Relaxed surfaces of AlAs (P63/mmc)

Miller indices refer to the conventional cell with roughly a = 3.8 Å, c = 6.0 Å. A slab's termination, or an adsorbate's site, needn't be the most stable one. Unless it was free, the lattice is the bulk crystal's, which may come from another functional.

A (10-11) slab (24 Al and 24 As atoms), relaxed in r2SCAN with the first 22 atoms held:
48
Lattice="6.9984 0 0 -2.021 7.2451 0 0 0 31.0296" pbc="T T F"
As 0.702 2.148 12.426
As -0.309 5.77 12.426
Al 5.445 3.471 12.663
Al 4.435 7.094 12.663
As 4.201 1.172 12.901
As 3.19 4.794 12.901
Al 1.946 0.543 14.089
Al 0.935 4.165 14.089
As 5.679 3.536 15.277
As 4.668 7.159 15.277
Al 4.435 1.237 15.515
Al 3.424 4.86 15.515
As 2.18 2.56 15.752
As 1.169 6.183 15.752
Al -0.075 1.931 16.941
Al -1.086 5.554 16.941
As 4.668 1.302 18.129
As 3.658 4.925 18.129
Al 2.414 2.625 18.366
Al 1.403 6.248 18.366
As 1.169 0.326 18.604
As 0.159 3.949 18.604
As 6.364 1.74 6.602
As -1.475 5.473 6.849
Al 0.819 0.369 7.921
Al -0.259 3.695 7.917
Al 5.118 1.384 8.67
Al 3.92 5.053 8.666
As 1.654 4.349 9.313
As 2.808 0.773 9.371
Al -0.433 5.714 9.926
As 5.14 3.426 10.083
As 4.28 7.019 10.108
Al 2.614 2.711 10.995
Al 1.948 6.407 11.3
Al 3.89 6.935 19.73
Al 5.245 3.385 20.034
As 2.719 2.671 20.947
As 1.558 6.322 20.921
Al 1.293 0.382 21.104
As 6.205 1.748 21.716
As 5.051 5.323 21.659
Al 3.939 1.044 22.363
Al 2.74 4.712 22.36
Al 1.12 2.401 23.113
Al 0.042 5.727 23.108
As 2.335 0.623 24.18
As 1.495 4.356 24.428

A (10-11) slab (18 Al and 18 As atoms), relaxed in r2SCAN:
36
Lattice="6.9984 0 0 -2.021 7.2451 0 0 0 25.8017" pbc="T T F"
As 1.829 0.425 6.391
As 3.42 6.701 7.31
Al -0.191 1.452 7.439
As 5.141 3.323 7.416
Al -1.375 5.729 7.407
Al 1.222 7.083 8.315
Al 3.109 2.843 8.854
As 0.801 2.137 9.695
As -0.335 5.812 9.808
Al 4.231 6.941 9.81
Al 5.574 3.447 10.01
As 4.244 1.153 10.286
As 3.203 4.77 10.405
Al 1.83 0.562 11.473
Al 0.96 4.175 11.533
As 4.624 7.189 12.622
As 5.752 3.486 12.66
Al 4.435 1.237 12.901
Al 3.424 4.86 12.901
As 1.096 6.233 13.142
As 2.224 2.53 13.18
Al 0.041 1.912 14.329
Al -1.11 5.544 14.269
As 3.645 4.949 15.396
As 4.625 1.321 15.516
Al 1.274 6.272 15.791
Al 2.618 2.778 15.992
As 0.185 3.907 15.994
As 1.07 0.337 16.107
Al 3.739 6.876 16.948
Al 5.626 2.636 17.487
Al 2.062 1.022 18.363
Al 1.224 3.99 18.394
As 1.707 6.397 18.386
As 3.428 3.018 18.491
As 0.042 2.049 19.411

A (10-11) slab with As5 beyond the crystal's formula (7 Al and 12 As atoms), relaxed in r2SCAN:
19
Lattice="3.7608 0 0 1.8804 6.7411 0 0 0 30.5543" pbc="T T F"
As 1.881 0.34 8.378
As 1.881 6.07 9.63
As 3.763 3.663 10.025
Al 1.882 2.072 10.139
As 1.882 1.049 12.328
As 3.761 4.238 12.385
Al 1.881 5.988 12.38
Al 3.762 2.005 13.76
As 1.88 6.351 15.022
Al 3.761 4.604 15.277
As 1.881 2.856 15.533
Al 1.88 0.462 16.794
As 3.76 1.418 18.226
Al 1.88 3.22 18.175
As 3.76 4.969 18.169
Al 3.759 0.395 20.415
As 3.759 5.545 20.53
As 1.88 3.138 20.924
As 3.76 2.126 22.176

A (10-11) slab with As14 beyond the crystal's formula (14 Al and 28 As atoms), relaxed in r2SCAN:
42
Lattice="6.9984 0 0 2.021 7.2451 0 0 0 31.5049" pbc="T T F"
As 2.945 2.964 7.859
As 6.443 3.707 8.629
As 5.67 0.06 8.781
As 1.152 2.07 9.346
As 4.268 6.569 9.308
As 2.52 4.857 9.378
As 4.614 2.252 9.549
As 6.39 5.716 10.155
Al 2.585 3.161 11.332
Al 3.736 6.787 11.696
As 6.564 0.143 12.639
As 7.601 3.673 12.746
As 3.151 1.14 12.944
Al 6.432 5.961 12.865
As 4.079 4.651 12.98
Al 5.423 2.402 13.061
Al 0.951 1.687 14.327
Al 1.904 5.308 14.319
As 6.626 5.961 15.446
As 5.641 2.329 15.552
Al 3.422 0.995 15.735
Al 4.437 4.618 15.76
As 3.228 6.909 15.952
As 2.246 3.273 16.059
Al 5.889 0.307 17.177
Al 6.969 3.925 17.192
Al 3.447 6.839 18.44
As 4.792 4.587 18.526
As 3.699 0.852 18.561
Al 2.441 3.274 18.643
As 8.269 5.565 18.758
As 7.282 1.85 18.868
Al 5.133 2.448 19.811
Al 6.288 6.083 20.171
As 2.479 3.525 21.352
As 4.252 6.989 21.955
As 6.349 4.386 22.125
As 4.602 2.674 22.198
As 7.716 7.173 22.16
As 1.179 1.936 22.726
As 2.424 5.535 22.878
As 5.921 6.279 23.645

A (10-11) slab with As3 beyond the crystal's formula (9 Al and 12 As atoms), relaxed in r2SCAN:
21
Lattice="3.7608 0 0 1.8804 6.7411 0 0 0 30.5543" pbc="T T F"
As 1.88 1.854 7.889
As 3.761 2.988 9.029
As 1.88 5.511 9.708
Al 1.88 0.263 9.755
Al 1.88 3.542 11.212
As 1.88 1.211 12.101
Al 1.88 6.17 12.307
As 3.761 4.321 12.736
Al 3.761 1.978 13.903
As 1.88 6.42 15.018
Al 3.761 4.604 15.277
As 1.88 2.788 15.536
Al 1.88 0.489 16.651
As 3.761 4.887 17.818
Al 1.88 3.038 18.247
As 3.761 1.256 18.453
Al 1.88 5.666 19.342
Al 3.761 2.204 20.799
As 1.88 3.697 20.846
As 3.761 6.22 21.525
As 3.761 0.613 22.666

A (21-30) slab (18 Al and 18 As atoms), relaxed in r2SCAN+rVV10 with the first 12 atoms held:
36
Lattice="5.8946 0 0 0 9.9232 0 0 0 24.5598" pbc="T T F"
As 4.421 0 10.643
Al 0 7.797 11.052
Al 2.947 7.797 11.052
As 1.474 5.67 11.461
As 4.421 3.544 11.871
Al 0 1.418 12.28
Al 2.947 1.418 12.28
As 1.474 9.214 12.689
As 4.421 7.088 13.098
Al 0 4.962 13.508
Al 2.947 4.962 13.508
As 1.474 2.835 13.917
As 4.245 8.422 6.297
As 1.283 5.153 7.006
As 4.51 2.17 7.488
Al 2.879 6.879 7.567
Al 5.792 7.091 7.591
Al 3.583 9.911 8.159
Al 0.214 0.944 8.917
As 1.442 8.638 8.956
Al 0.795 4.687 9.357
Al 3.809 3.443 9.494
As 4.363 6.084 9.475
As 1.543 2.463 10.197
As 4.49 0.372 14.363
As 1.416 6.674 15.084
Al 0.862 9.315 15.065
Al 3.741 8.071 15.202
Al 3.161 1.892 15.641
As 4.39 4.121 15.603
Al 0.636 2.848 16.4
Al 2.844 5.667 16.969
Al 5.826 5.879 16.991
As 1.562 0.665 17.071
As 4.23 7.605 17.554
As 1.297 4.337 18.263

A (10-13) slab (28 Al and 28 As atoms), relaxed in r2SCAN+rVV10 with the first 22 atoms held:
56
Lattice="7.5012 0 0 1.8753 11.3885 0 0 0 25.6883" pbc="T T F"
As 3.751 9.045 11.023
As 7.501 9.045 11.023
Al 1.875 0.272 11.163
Al 5.626 0.272 11.163
As 1.875 2.887 11.303
As 5.626 2.887 11.303
Al 3.751 4.576 12.004
Al 7.501 4.576 12.004
As 1.875 6.266 12.704
As 5.626 6.266 12.704
Al 1.875 8.881 12.844
Al 5.626 8.881 12.844
As 3.751 0.108 12.984
As 7.501 0.108 12.984
Al 1.875 1.797 13.685
Al 5.626 1.797 13.685
As 3.751 3.486 14.385
As 7.501 3.486 14.385
Al 3.751 6.102 14.525
Al 7.501 6.102 14.525
As 3.751 8.717 14.665
As 7.501 8.717 14.665
Al 7.485 1.969 7.27
As 1.912 3.356 7.515
As 5.584 3.386 7.579
As 1.881 8.232 7.712
As 5.625 8.323 7.75
Al 1.847 5.769 8.061
Al 5.653 5.826 8.091
Al 3.751 9.74 8.602
Al 7.51 9.715 8.607
As 7.492 0.094 8.816
Al 3.719 2.755 9.186
As 3.745 0.267 9.311
Al 7.508 3.284 9.552
As 3.739 5.617 9.669
As 7.518 5.798 9.741
Al 1.914 7.531 10.215
Al 5.589 7.476 10.297
Al 5.662 10.286 15.392
Al 1.837 10.232 15.474
As 1.858 0.576 15.947
As 5.638 0.757 16.019
Al 1.868 3.09 16.136
As 5.632 6.107 16.378
Al 5.658 3.619 16.503
As 1.885 6.28 16.872
Al 3.742 8.047 17.081
Al 7.501 8.022 17.087
Al 3.723 0.547 17.598
Al 7.529 0.604 17.627
As 5.627 9.439 17.938
As 1.87 9.531 17.976
As 3.792 2.988 18.109
As 7.464 3.018 18.174
Al 1.892 4.405 18.418

A (11-22) slab (14 Al and 14 As atoms), relaxed in r2SCAN+rVV10 with the first 10 atoms held:
28
Lattice="6.4962 0 0 0 6.9866 0 0 0 24.9953" pbc="T T F"
Al 3.248 1.953 10.915
Al 0 5.446 10.915
As 5.414 3.196 11.707
As 4.331 6.69 11.707
Al 0 0.946 12.498
Al 3.248 4.44 12.498
As 2.165 2.19 13.289
As 1.083 5.683 13.289
Al 0 3.433 14.08
Al 3.248 6.926 14.08
As 0.646 2.285 6.225
As 4.683 5.772 7.417
Al 5.629 3.626 7.538
Al 6.135 0.657 7.806
Al 1.975 2.454 8.198
As 4.285 2.003 8.674
Al 3.276 6.082 9.406
As 1.182 0.517 9.85
As 1.949 4.118 10.001
As 4.547 4.761 14.994
As 5.314 1.376 15.145
Al 3.22 2.798 15.589
As 2.211 6.876 16.321
Al 4.522 6.425 16.797
Al 0.361 1.236 17.189
Al 0.868 5.253 17.457
As 1.813 3.108 17.579
As 5.85 6.594 18.77

A (0001) slab (12 Al and 12 As atoms), relaxed in r2SCAN+rVV10:
24
Lattice="3.7506 0 0 0 6.4962 0 0 0 31.6037" pbc="T T F"
As 1.875 5.251 6.85
Al 0 6.115 8.283
Al 1.875 3.587 8.62
As 1.875 1.223 9.559
As 0 4.322 10.105
Al 0 0.16 11.206
Al 1.875 3.178 11.511
As 1.875 5.494 12.745
As 0 2.117 12.884
Al 0 6.436 14.247
Al 1.875 3.279 14.398
As 1.875 1.08 15.822
As 0 4.328 15.782
Al 0 0.031 17.206
Al 1.875 3.188 17.357
As 1.875 5.365 18.72
As 0 2.246 18.859
Al 0 6.426 20.092
Al 1.875 3.408 20.398
As 1.875 1.074 21.499
As 0 4.471 22.044
Al 0 0.339 22.984
Al 1.875 2.867 23.321
As 0 2.003 24.754

A (10-12) slab (14 Al and 14 As atoms), relaxed in r2SCAN+rVV10:
28
Lattice="3.7506 0 0 0 8.772 0 0 0 27.7436" pbc="T T F"
As 1.875 0.036 6.868
Al 0 1.677 7.407
As 1.875 3.667 7.478
Al 1.875 6.284 7.537
As 0 6.498 9.134
Al 0 3.888 9.39
Al 1.875 8.46 9.424
As 0 1.375 9.932
As 1.875 4.117 11.295
Al 1.875 1.55 11.739
Al 0 5.868 11.701
As 1.875 7.712 11.997
As 0 1.741 13.521
Al 1.875 3.536 13.872
Al 0 7.922 13.872
As 0 5.331 14.223
As 1.875 8.132 15.747
Al 0 1.205 16.042
Al 1.875 5.522 16.005
As 1.875 2.955 16.449
As 0 5.698 17.812
Al 1.875 7.384 18.319
Al 0 3.185 18.354
As 0 0.575 18.61
Al 1.875 0.788 20.207
As 1.875 3.405 20.266
Al 0 5.395 20.336
As 1.875 7.036 20.876

A (21-30) slab (18 Al and 18 As atoms), relaxed in r2SCAN+rVV10 with the first 14 atoms held:
36
Lattice="5.8946 0 0 0 9.9232 0 0 0 24.9691" pbc="T T F"
Al 0 0.709 10.643
Al 2.947 0.709 10.643
As 1.474 8.506 11.052
As 4.421 6.379 11.461
Al 0 4.253 11.871
Al 2.947 4.253 11.871
As 1.474 2.126 12.28
As 4.421 0 12.689
Al 0 7.797 13.098
Al 2.947 7.797 13.098
As 1.474 5.67 13.508
As 4.421 3.544 13.917
Al 0 1.418 14.326
Al 2.947 1.418 14.326
As 4.513 5.092 7.178
As 1.871 7.366 7.171
Al 2.551 9.526 7.756
As 1.569 1.715 8.29
Al 0.006 3.634 8.515
Al 3.053 3.662 8.481
As 4.664 9.324 8.86
Al 3.591 6.737 8.963
Al 0.511 7.299 9.178
As 1.492 5.06 9.879
As 4.449 2.774 10.359
As 1.501 9.276 14.61
As 4.439 6.99 15.09
Al 3.458 4.751 15.791
Al 0.644 5.312 16.006
As 1.717 2.725 16.109
Al 0.106 8.388 16.488
Al 2.954 8.415 16.454
As 4.516 0.411 16.679
Al 5.498 2.523 17.213
As 4.818 4.684 17.798
As 1.566 6.957 17.792

A (11-21) slab (14 Al and 14 As atoms), relaxed in r2SCAN+rVV10 with the first 10 atoms held:
28
Lattice="6.4962 0 0 3.2481 6.1857 0 0 0 25.9826" pbc="T T F"
Al 3.248 3.912 10.981
As 5.414 5.316 11.428
Al 6.496 0.534 11.874
As 4.331 1.939 12.321
Al 6.496 3.343 12.768
As 8.662 4.747 13.215
Al 6.496 6.152 13.661
As 1.083 1.37 14.108
Al 3.248 2.775 14.555
As 5.414 4.179 15.002
As 6.756 4.122 6.745
Al 2.38 4.285 7.747
As 0.585 0.039 7.86
Al 6.442 2.313 8.3
As 4.018 2.712 8.634
Al 5.646 4.865 8.875
As 8.635 5.818 9.713
Al 3.14 1.176 10.321
As 7.5 2.497 10.569
Al 3.272 5.583 15.329
As 4.37 0.817 15.873
Al 6.499 2.18 16.432
As 2.09 3.958 16.948
Al 6.267 5.077 17.14
Al 3.449 2.007 17.78
As 1.364 0.683 18.047
Al 3.779 4.72 18.603
As 5.418 2.996 18.878

A (21-31) slab (36 Al and 36 As atoms), relaxed in r2SCAN+rVV10 with the first 26 atoms held:
72
Lattice="8.772 0 0 -3.1112 13.6225 0 0 0 24.7369" pbc="T T F"
Al 0 1.033 10.566
Al -1.556 7.844 10.566
As 3.019 6.095 11.066
As 1.463 12.907 11.066
Al 0.425 5.746 11.167
Al -1.131 12.557 11.167
As 6.603 5.396 11.267
As 5.047 12.207 11.267
Al 2.405 3.647 11.768
Al 0.85 10.459 11.768
As 6.98 1.899 12.268
As 5.424 8.71 12.268
Al 4.386 1.549 12.368
Al 2.83 8.36 12.368
As 1.792 1.199 12.469
As 0.236 8.01 12.469
Al 4.811 6.262 12.969
Al 3.255 13.073 12.969
As 0.613 4.513 13.47
As -0.942 11.325 13.47
Al 6.791 4.164 13.57
Al 5.236 10.975 13.57
As 4.198 3.814 13.671
As 2.642 10.625 13.671
Al 0 2.065 14.171
Al -1.556 8.877 14.171
As 2.337 4.784 6.825
As 0.903 11.393 6.812
As 5.143 11.039 7.155
Al 5.34 13.414 7.406
As 6.627 3.912 7.497
Al 0.065 4.89 7.785
Al -1.314 11.546 7.792
As 5.03 7.544 8.147
Al 2.435 2.991 8.435
As 6.543 0.725 8.478
Al 0.812 9.563 8.452
As 1.768 0.484 8.58
Al 2.76 6.529 8.632
Al 1.231 13.108 8.602
As 0.181 7.169 8.752
Al 5.405 5.282 9.104
Al 3.794 11.848 9.217
Al 6.743 2.976 9.836
Al 5.105 9.404 9.81
As -1.112 10.318 9.936
As 0.544 3.502 9.963
As 2.619 9.773 10.047
As 4.214 3.037 10.087
As 4.558 0.061 14.65
As 3.042 6.947 14.69
As 6.773 6.402 14.801
As 5.116 13.218 14.774
Al 2.029 0.122 14.901
Al 0.556 7.317 14.927
Al 1.867 4.872 15.52
Al 0.256 11.438 15.633
As 5.48 9.551 15.985
Al 4.43 3.612 16.135
Al 2.901 10.191 16.105
As 7.004 2.614 16.157
Al 6.337 0.107 16.302
As 2.229 2.373 16.259
Al 4.849 7.157 16.285
As 0.631 9.177 16.59
Al 6.975 5.174 16.945
Al 5.596 11.83 16.952
As -0.966 12.809 17.24
Al 0.321 3.306 17.331
As 0.518 5.681 17.582
As 4.757 5.327 17.924
As 3.323 11.936 17.912
